Relaxed surfaces of Lu2V2O7 (C2/m)

Miller indices refer to the conventional cell with roughly a = 6.5 Å, b = 9.4 Å, c = 5.1 Å, beta = 100.0°. A slab's termination, or an adsorbate's site, needn't be the most stable one. Unless it was free, the lattice is the bulk crystal's, which may come from another functional.

A (001) slab with O added as an adsorbate (Lu8O29V8, net moment 6 μB), relaxed in r2SCAN with the first 13 atoms held:
45
Lattice="6.4878 0 0 0 9.2634 0 0 0 25.3476" pbc="T T F"
O 4.977 0.012 5.405
V 4.753 0.004 6.976
V 1.595 4.628 7.042
O 3.07 0.005 7.506
O 6.339 4.629 7.544
O 1.983 6.222 7.744
O 5.247 1.476 7.828
O 1.988 3.042 7.757
O 5.239 7.784 7.813
Lu 3.218 1.734 8.914
Lu 6.466 2.891 8.882
Lu 6.462 6.373 8.869
Lu 3.214 7.53 8.901
O 4.525 3.118 9.921
O 4.521 6.148 9.911
O 1.276 7.744 9.945
O 1.28 1.522 9.957
O 0.238 4.637 10.312
O 3.482 9.259 10.307
V 4.471 4.636 10.901
V 1.209 9.261 10.918
O 2.77 4.635 11.414
O 6.014 9.262 11.433
V 1.085 4.636 11.932
V 4.313 9.262 11.941
O 5.306 4.635 12.533
O 2.065 9.26 12.534
O 4.251 1.525 12.907
O 1.016 3.119 12.904
O 1.018 6.148 12.91
O 4.254 7.739 12.912
Lu 2.317 1.747 13.95
Lu 5.56 2.892 13.943
Lu 5.563 6.373 13.949
Lu 2.319 7.518 13.958
O 0.286 1.481 14.995
O 3.535 3.153 15.004
O 3.537 6.112 15.012
O 0.288 7.784 15.003
O 2.457 0.004 15.332
O 5.71 4.63 15.327
V 0.764 0.003 15.857
V 4.021 4.63 15.863
O 0.522 0.007 17.415
O 3.789 4.626 17.423

A (001) slab with O2H added as an adsorbate (HLu8O30V8, net moment 7 μB), relaxed in r2SCAN with the first 13 atoms held:
47
Lattice="6.4878 0 0 0 9.2634 0 0 0 25.3476" pbc="T T F"
O 4.977 0.012 5.405
V 4.753 0.004 6.976
V 1.595 4.628 7.042
O 3.07 0.005 7.506
O 6.339 4.629 7.544
O 1.983 6.222 7.744
O 5.247 1.476 7.828
O 1.988 3.042 7.757
O 5.239 7.784 7.813
Lu 3.218 1.734 8.914
Lu 6.466 2.891 8.882
Lu 6.462 6.373 8.869
Lu 3.214 7.53 8.901
O 4.525 3.116 9.922
O 4.521 6.147 9.913
O 1.275 7.747 9.943
O 1.279 1.523 9.959
O 0.237 4.636 10.318
O 3.482 9.261 10.305
V 4.473 4.633 10.904
V 1.206 9.262 10.916
O 2.769 4.635 11.417
O 6.014 9.261 11.434
V 4.31 0.002 11.941
V 1.087 4.64 11.935
O 2.068 0.006 12.528
O 5.302 4.626 12.542
O 4.261 1.529 12.915
O 1.021 3.132 12.923
O 1.014 6.16 12.898
O 4.241 7.74 12.905
Lu 5.575 2.882 13.95
Lu 5.56 6.39 13.93
Lu 2.325 1.741 13.957
Lu 2.304 7.541 13.968
O 0.3 1.449 15.007
O 3.543 3.158 15.024
O 3.531 6.114 15.007
O 0.269 7.793 14.994
O 2.466 0.036 15.311
O 5.716 4.645 15.339
V 4.027 4.643 15.856
V 0.769 9.255 15.923
O 3.787 4.663 17.426
O 0.463 9.121 17.68
O 1.429 8.022 17.776
H 0.848 7.272 17.983

A (001) slab with O2H added as an adsorbate (HLu8O30V8, net moment 7 μB), relaxed in r2SCAN with the first 13 atoms held:
47
Lattice="6.4878 0 0 0 9.2634 0 0 0 25.3476" pbc="T T F"
O 4.977 0.012 5.405
V 4.753 0.004 6.976
V 1.595 4.628 7.042
O 3.07 0.005 7.506
O 6.339 4.629 7.544
O 1.983 6.222 7.744
O 5.247 1.476 7.828
O 1.988 3.042 7.757
O 5.239 7.784 7.813
Lu 3.218 1.734 8.914
Lu 6.466 2.891 8.882
Lu 6.462 6.373 8.869
Lu 3.214 7.53 8.901
O 4.526 3.118 9.922
O 4.521 6.15 9.91
O 1.274 7.744 9.944
O 1.28 1.52 9.959
O 0.239 4.639 10.313
O 3.479 9.257 10.309
V 4.471 4.639 10.9
V 1.207 9.258 10.919
O 2.771 4.637 11.414
O 6.012 9.261 11.434
V 1.087 4.641 11.932
V 4.311 9.256 11.943
O 5.306 4.644 12.534
O 2.062 9.255 12.536
O 4.244 1.526 12.901
O 1.017 3.118 12.9
O 1.023 6.151 12.91
O 4.257 7.743 12.925
Lu 2.31 1.733 13.95
Lu 5.561 2.891 13.911
Lu 5.576 6.393 13.959
Lu 2.313 7.53 13.987
O 0.273 1.484 15.001
O 3.535 3.157 15.001
O 3.548 6.119 15.047
O 0.315 7.779 15.007
O 2.442 0.022 15.327
O 5.719 4.619 15.326
V 0.738 0.027 15.919
V 4.035 4.621 15.859
O 3.83 4.575 17.433
O 0.211 8.747 17.602
O 0.731 0.824 17.849
H 6.416 1.335 18.047

A (001) slab with O2H added as an adsorbate (HLu8O30V8, net moment 7 μB), relaxed in r2SCAN with the first 13 atoms held:
47
Lattice="6.4878 0 0 0 9.2634 0 0 0 25.3476" pbc="T T F"
O 4.977 0.012 5.405
V 4.753 0.004 6.976
V 1.595 4.628 7.042
O 3.07 0.005 7.506
O 6.339 4.629 7.544
O 1.983 6.222 7.744
O 5.247 1.476 7.828
O 1.988 3.042 7.757
O 5.239 7.784 7.813
Lu 3.218 1.734 8.914
Lu 6.466 2.891 8.882
Lu 6.462 6.373 8.869
Lu 3.214 7.53 8.901
O 4.527 3.112 9.918
O 4.522 6.149 9.908
O 1.274 7.748 9.946
O 1.278 1.521 9.958
O 0.235 4.635 10.317
O 3.48 9.261 10.31
V 1.206 0 10.921
V 4.478 4.633 10.895
O 6.014 0.001 11.439
O 2.771 4.631 11.408
V 4.306 0.003 11.948
V 1.096 4.631 11.929
O 2.064 0.002 12.536
O 5.305 4.631 12.537
O 4.254 1.519 12.934
O 1.025 3.121 12.904
O 1.025 6.147 12.898
O 4.25 7.743 12.92
Lu 5.565 2.892 13.94
Lu 5.566 6.374 13.92
Lu 2.314 1.739 13.985
Lu 2.31 7.53 13.973
O 0.317 1.538 15.028
O 3.538 3.167 15.028
O 3.554 6.133 15.036
O 0.303 7.725 15.035
O 5.72 4.641 15.326
O 2.383 9.257 15.324
V 0.652 0.001 15.871
V 4.04 4.644 15.868
O 5.292 0.094 17.095
H 4.936 8.488 17.34
O 3.834 4.667 17.439
O 0.196 0 17.598

A (001) slab with OH added as an adsorbate (HLu8O29V8, net moment 7 μB), relaxed in r2SCAN with the first 13 atoms held:
46
Lattice="6.4878 0 0 0 9.2634 0 0 0 25.3476" pbc="T T F"
O 4.977 0.012 5.405
V 4.753 0.004 6.976
V 1.595 4.628 7.042
O 3.07 0.005 7.506
O 6.339 4.629 7.544
O 1.983 6.222 7.744
O 5.247 1.476 7.828
O 1.988 3.042 7.757
O 5.239 7.784 7.813
Lu 3.218 1.734 8.914
Lu 6.466 2.891 8.882
Lu 6.462 6.373 8.869
Lu 3.214 7.53 8.901
O 4.519 3.123 9.919
O 4.515 6.143 9.909
O 1.284 7.732 9.942
O 1.288 1.533 9.955
O 0.245 4.637 10.303
O 3.457 9.259 10.332
V 4.455 4.636 10.895
V 1.237 9.261 10.92
O 2.771 4.635 11.421
O 6.005 9.261 11.409
V 1.069 4.636 11.937
V 4.344 9.261 11.932
O 5.305 4.635 12.505
O 2.029 9.26 12.59
O 4.26 1.517 12.876
O 1.023 3.119 12.925
O 1.025 6.149 12.93
O 4.262 7.743 12.879
Lu 2.35 1.788 13.904
Lu 2.354 7.477 13.911
Lu 5.543 2.962 14.01
Lu 5.545 6.302 14.014
O 3.61 3.027 15.035
O 3.614 6.239 15.044
O 0.282 1.456 15.1
O 0.284 7.809 15.107
O 5.677 4.63 15.237
O 2.481 0.004 15.39
V 0.831 0.003 15.806
H 0.831 4.631 15.858
V 3.516 4.63 15.94
O 1.769 4.632 16.171
O 4.064 4.625 17.418

A (001) slab with OH added as an adsorbate (HLu8O29V8, net moment 7 μB), relaxed in r2SCAN with the first 13 atoms held:
46
Lattice="6.4878 0 0 0 9.2634 0 0 0 25.3476" pbc="T T F"
O 4.977 0.012 5.405
V 4.753 0.004 6.976
V 1.595 4.628 7.042
O 3.07 0.005 7.506
O 6.339 4.629 7.544
O 1.983 6.222 7.744
O 5.247 1.476 7.828
O 1.988 3.042 7.757
O 5.239 7.784 7.813
Lu 3.218 1.734 8.914
Lu 6.466 2.891 8.882
Lu 6.462 6.373 8.869
Lu 3.214 7.53 8.901
O 4.522 3.121 9.917
O 4.518 6.144 9.907
O 1.283 7.738 9.942
O 1.287 1.527 9.954
O 0.233 4.637 10.313
O 3.464 9.259 10.321
V 4.465 4.636 10.899
V 1.235 9.261 10.926
O 2.767 4.635 11.409
O 6.011 9.261 11.416
V 1.08 4.635 11.93
V 4.337 9.261 11.928
O 5.291 4.635 12.531
O 2.051 9.261 12.578
O 4.267 1.516 12.879
O 1.022 3.097 12.875
O 1.024 6.17 12.881
O 4.268 7.744 12.881
Lu 2.364 1.811 13.906
Lu 2.367 7.454 13.914
Lu 5.546 2.944 13.984
Lu 5.549 6.321 13.988
O 3.615 3.122 14.974
O 3.62 6.146 14.984
O 0.293 1.454 15.08
O 0.294 7.81 15.087
O 6.022 4.63 15.168
O 2.493 0.003 15.377
V 0.842 0.002 15.792
H 0.333 4.632 15.787
V 3.316 4.631 16.034
O 1.712 4.635 16.389
O 4.122 4.624 17.409

A (001) slab with OH added as an adsorbate (HLu8O29V8, net moment 7 μB), relaxed in r2SCAN with the first 13 atoms held:
46
Lattice="6.4878 0 0 0 9.2634 0 0 0 25.3476" pbc="T T F"
O 4.977 0.012 5.405
V 4.753 0.004 6.976
V 1.595 4.628 7.042
O 3.07 0.005 7.506
O 6.339 4.629 7.544
O 1.983 6.222 7.744
O 5.247 1.476 7.828
O 1.988 3.042 7.757
O 5.239 7.784 7.813
Lu 3.218 1.734 8.914
Lu 6.466 2.891 8.882
Lu 6.462 6.373 8.869
Lu 3.214 7.53 8.901
O 1.277 1.503 9.941
O 4.518 3.134 9.885
O 4.529 6.155 9.908
O 1.276 7.751 9.971
O 0.242 4.632 10.299
O 3.479 9.259 10.313
V 4.477 4.631 10.882
V 1.213 0.01 10.955
O 2.778 4.649 11.399
O 6.014 0.022 11.457
V 4.3 0.023 11.947
V 1.096 4.58 11.909
O 5.308 4.575 12.509
O 2.063 -0.001 12.584
O 1.067 2.994 12.741
O 4.219 1.594 12.82
O 0.984 6.09 12.913
O 4.274 7.744 12.923
Lu 5.648 2.837 13.893
Lu 2.348 7.42 13.858
Lu 5.501 6.261 13.951
Lu 2.402 1.878 14.069
O 3.499 6.003 14.922
O 0.301 1.324 15.015
O 0.283 7.679 15.104
O 5.586 4.561 15.233
O 4.005 2.629 15.25
O 1.948 3.802 15.276
O 2.481 9.167 15.387
H 1.171 4.295 15.573
V 3.775 4.384 15.776
V 0.829 9.157 15.766
O 3.737 4.568 17.341

A (001) slab with O added as an adsorbate (Lu8O29V8, net moment 6 μB), relaxed in r2SCAN with the first 13 atoms held:
45
Lattice="6.4878 0 0 0 9.2634 0 0 0 25.3476" pbc="T T F"
O 4.977 0.012 5.405
V 4.753 0.004 6.976
V 1.595 4.628 7.042
O 3.07 0.005 7.506
O 6.339 4.629 7.544
O 1.983 6.222 7.744
O 5.247 1.476 7.828
O 1.988 3.042 7.757
O 5.239 7.784 7.813
Lu 3.218 1.734 8.914
Lu 6.466 2.891 8.882
Lu 6.462 6.373 8.869
Lu 3.214 7.53 8.901
O 1.269 7.813 9.843
O 4.519 3.109 9.922
O 4.511 6.158 9.884
O 1.303 1.51 9.952
O 0.204 4.642 10.305
O 3.425 9.245 10.39
V 4.475 4.655 10.921
V 1.294 9.244 10.923
O 5.968 0.031 11.324
O 2.73 4.654 11.414
V 1.054 4.751 11.923
V 4.396 9.235 11.906
O 0.909 6.399 12.535
O 5.228 4.721 12.566
O 1.89 9.227 12.562
O 0.847 3.185 12.827
O 4.288 7.792 12.807
O 4.203 1.414 12.865
Lu 2.193 1.86 13.777
Lu 5.397 3.008 14.023
Lu 2.36 7.372 13.993
Lu 5.737 6.277 14.156
O 3.36 3.182 14.786
O 1.816 5.412 14.754
O 0.245 1.536 15.044
O 0.355 7.905 15.126
O 3.926 6.672 15.183
O 2.491 0.136 15.305
O 5.329 4.611 15.308
V 3.331 4.911 15.565
V 0.875 0.117 15.78
O 3.045 4.771 17.112

A (001) slab with O2H added as an adsorbate (HLu8O30V8, net moment 7 μB), relaxed in r2SCAN with the first 13 atoms held:
47
Lattice="6.4878 0 0 0 9.2634 0 0 0 25.3476" pbc="T T F"
O 4.977 0.012 5.405
V 4.753 0.004 6.976
V 1.595 4.628 7.042
O 3.07 0.005 7.506
O 6.339 4.629 7.544
O 1.983 6.222 7.744
O 5.247 1.476 7.828
O 1.988 3.042 7.757
O 5.239 7.784 7.813
Lu 3.218 1.734 8.914
Lu 6.466 2.891 8.882
Lu 6.462 6.373 8.869
Lu 3.214 7.53 8.901
O 4.528 3.115 9.912
O 4.52 6.137 9.887
O 1.272 1.504 9.963
O 1.282 7.749 9.951
O 3.471 0.003 10.318
O 0.242 4.637 10.303
V 4.476 4.636 10.879
V 1.216 9.256 10.958
O 2.782 4.634 11.395
O 6.007 9.225 11.454
V 1.1 4.644 11.913
V 4.302 9.247 11.943
O 5.303 4.648 12.51
O 2.052 0.015 12.6
O 1.033 3.087 12.833
O 1.027 6.204 12.819
O 4.166 7.678 12.819
O 4.287 1.52 12.902
Lu 2.385 1.84 13.927
Lu 5.579 2.959 13.944
Lu 5.556 6.403 13.871
Lu 2.32 7.43 14.016
O 0.106 8.06 14.914
O 3.712 3.007 15.076
O 3.796 6.418 15.14
O 0.347 1.633 15.154
O 5.615 4.681 15.233
O 2.002 4.61 15.268
O 2.42 0.005 15.404
O 1.336 5.838 15.688
V 0.762 0.1 15.77
V 3.833 4.713 15.83
H 0.434 5.432 15.84
O 3.85 4.725 17.409
